Relaxed structures: Pm-3m BaMoO3(111) on P6/mmm BaAg5(0001)

1 cell of BaMoO3(111) on 1 of BaAg5(0001), with [1-10] along [11-20]; the film is strained by +2.2% and +2.2% in the plane and −1.5% along its normal. The learned potential PET-MAD placed the film on the substrate, for up to three pairs of terminations. DFT then relaxed up to 6 Å on each side of the interface, with the rest of the substrate held and the rest of the film rigid, and the same atoms of each slab alone.

The interface (15 Ag, 8 Ba, 5 Mo and 15 O atoms), relaxed in r2SCAN+rVV10:
43
Lattice="5.8249 0 0 -2.9125 5.0446 0 0 0 38.4" pbc="T T F"
Ag 2.908 0.004 7.315
Ag 1.451 2.524 7.314
Ag 4.365 2.525 7.315
Ba 0.001 0.001 9.411
Ag 2.913 1.686 9.56
Ag 0.004 3.367 9.56
Ag 2.913 0 11.81
Ag -1.456 2.522 11.81
Ag 1.456 2.522 11.81
Ag 2.916 1.679 14.077
Ag 0.029 3.346 14.059
Ba -2.894 5.034 14.242
Ag -1.417 2.521 16.324
Ag 1.462 2.519 16.338
Ag 0.02 5.011 16.324
Ag 2.948 1.661 18.471
Ag 0.022 3.349 18.623
Ba -2.868 5.018 19.371
Mo 2.981 1.641 21.046
O 1.47 0.779 21.81
O 4.476 0.778 21.82
O 2.971 3.381 21.809
Ba 0.066 3.324 22.077
Mo -2.842 5.003 23.022
O 0.076 1.641 24.2
O -1.37 4.152 24.194
O 1.528 4.157 24.2
Ba 2.99 1.635 24.32
Mo 0.08 3.315 25.407
O -1.368 2.47 26.515
O 1.54 2.475 26.517
Ba -2.827 4.994 26.516
O 0.085 4.992 26.515
Mo 2.997 1.632 27.623
O 1.568 0.809 28.775
O 4.428 0.805 28.776
O 2.999 3.281 28.775
Ba 0.084 3.313 28.889
Mo -2.832 4.997 30.106
O 0.081 1.53 30.964
O -1.457 4.21 30.956
O 1.628 4.201 30.962
Ba 2.995 1.633 31.064

The strained slab of Pm-3m BaMoO3(111) alone (5 Ba, 5 Mo and 15 O atoms), relaxed in r2SCAN+rVV10:
25
Lattice="5.8249 0 0 -2.9125 5.0446 0 0 0 23.04" pbc="T T F"
Mo 2.997 1.629 6.596
O 1.475 0.761 7.168
O 4.508 0.757 7.163
O 2.987 3.381 7.169
Ba 0.084 3.31 7.408
Mo -2.825 4.99 8.398
O -1.342 4.133 9.547
O 0.088 1.65 9.551
O 1.524 4.139 9.551
Ba 3 1.627 9.73
Mo 0.09 3.307 10.764
O -1.359 2.462 11.892
O 1.549 2.468 11.894
Ba -2.818 4.987 11.893
O 0.094 4.985 11.892
Mo 3.006 1.625 13
O 1.577 0.802 14.151
O 4.436 0.798 14.153
O 3.008 3.273 14.151
Ba 0.093 3.305 14.265
Mo -2.823 4.99 15.482
O 0.09 1.523 16.34
O -1.449 4.202 16.332
O 1.637 4.193 16.339
Ba 3.004 1.626 16.441

The interface (15 Ag, 8 Ba, 5 Mo and 15 O atoms), relaxed in r2SCAN+rVV10:
43
Lattice="5.8249 0 0 -2.9125 5.0446 0 0 0 38.4" pbc="T T F"
Ba 0.002 0.008 7.295
Ag 2.907 1.688 7.485
Ag 0.006 3.373 7.48
Ag 2.923 0 9.76
Ag -1.452 2.526 9.754
Ag 1.461 2.528 9.758
Ba 0 0 12.03
Ag 2.912 1.681 12.03
Ag 0 3.363 12.03
Ag 2.917 0.002 14.301
Ag 1.46 2.52 14.29
Ag 4.369 2.517 14.301
Ag 2.895 1.69 16.537
Ag 0.014 3.354 16.531
Ba 5.822 0 16.875
Ag -1.436 2.53 18.828
Ag 1.437 2.532 18.824
Ag 0.001 5.019 18.827
Mo 2.915 1.675 21.094
O 1.443 0.819 21.945
O 2.92 3.378 21.945
O 4.387 0.826 21.959
Ba 0.01 3.353 22.036
Mo -2.902 5.034 23.069
O -1.426 4.181 24.248
O 0.016 1.676 24.252
Ba 2.932 1.665 24.349
O 1.464 4.186 24.252
Mo 0.022 3.345 25.437
O -1.427 2.5 26.557
O 1.481 2.506 26.559
Ba -2.886 5.024 26.557
O 0.026 5.023 26.556
Mo 2.938 1.663 27.665
O 1.509 0.84 28.816
O 4.368 0.836 28.818
O 2.94 3.311 28.816
Ba 0.025 3.344 28.93
Mo -2.891 5.028 30.147
O 0.022 1.561 31.005
O -1.517 4.24 30.997
O 1.569 4.231 31.004
Ba 2.936 1.664 31.105

The interface (15 Ag, 8 Ba, 5 Mo and 15 O atoms), relaxed in r2SCAN+rVV10:
43
Lattice="5.8249 0 0 -2.9125 5.0446 0 0 0 38.4" pbc="T T F"
Ag 2.908 0.004 7.154
Ag 1.451 2.524 7.153
Ag 4.365 2.525 7.154
Ba 0.001 0.001 9.25
Ag 2.913 1.686 9.4
Ag 0.004 3.367 9.399
Ag 2.913 0 11.65
Ag -1.456 2.522 11.65
Ag 1.456 2.522 11.65
Ag 2.888 1.694 13.931
Ag 0.021 3.349 13.903
Ba 5.824 0 14.028
Ag -1.435 2.531 16.172
Ag 1.436 2.532 16.174
Ag 0.002 5.018 16.172
Ag 2.905 1.682 18.303
Ag 0.019 3.346 18.434
Ba 2.916 5.035 19.46
Ba 2.909 1.674 21.508
O -0.004 1.773 21.455
O -1.374 4.147 21.458
O 1.366 4.146 21.454
Mo -0.003 3.355 22.447
Ba 2.908 5.037 23.585
O 1.453 2.513 23.699
O 4.363 2.515 23.696
O -0.005 5.038 23.696
Mo 2.911 1.673 24.846
O 1.444 0.825 25.973
O 4.373 0.829 25.969
Ba -0.002 3.354 25.955
O 2.911 3.366 25.973
Mo 2.916 5.032 27.098
Ba 2.915 1.67 28.134
O 0.006 1.658 28.294
O -1.462 4.198 28.292
O 1.472 4.198 28.293
Mo 0.003 3.354 29.474
Ba 2.916 5.034 30.413
O -1.374 2.558 30.715
O 1.385 2.555 30.718
O 0.007 4.954 30.709
Mo 2.919 1.676 31.247

The strained slab of Pm-3m BaMoO3(111) alone (5 Ba, 5 Mo and 15 O atoms), relaxed in r2SCAN+rVV10:
25
Lattice="5.8249 0 0 -2.9125 5.0446 0 0 0 23.04" pbc="T T F"
Ba 2.906 1.677 6.61
O -0.005 1.783 6.712
O -1.368 4.146 6.71
O 1.36 4.143 6.712
Mo -0.006 3.359 7.588
Ba 2.907 5.04 8.767
O 2.906 0.015 8.899
O 1.469 2.506 8.902
O 4.344 2.508 8.899
Mo 2.908 1.676 10.062
Ba -0.006 3.358 11.136
O 1.446 0.832 11.176
O 4.367 0.834 11.174
O 2.907 3.364 11.176
Mo 2.911 5.037 12.298
Ba 2.91 1.675 13.334
O 0.001 1.663 13.494
O -1.468 4.203 13.492
O 1.466 4.203 13.493
Mo -0.003 3.359 14.674
Ba 2.911 5.039 15.613
O -1.379 2.564 15.915
O 1.38 2.56 15.918
O 0.002 4.959 15.91
Mo 2.914 1.681 16.447
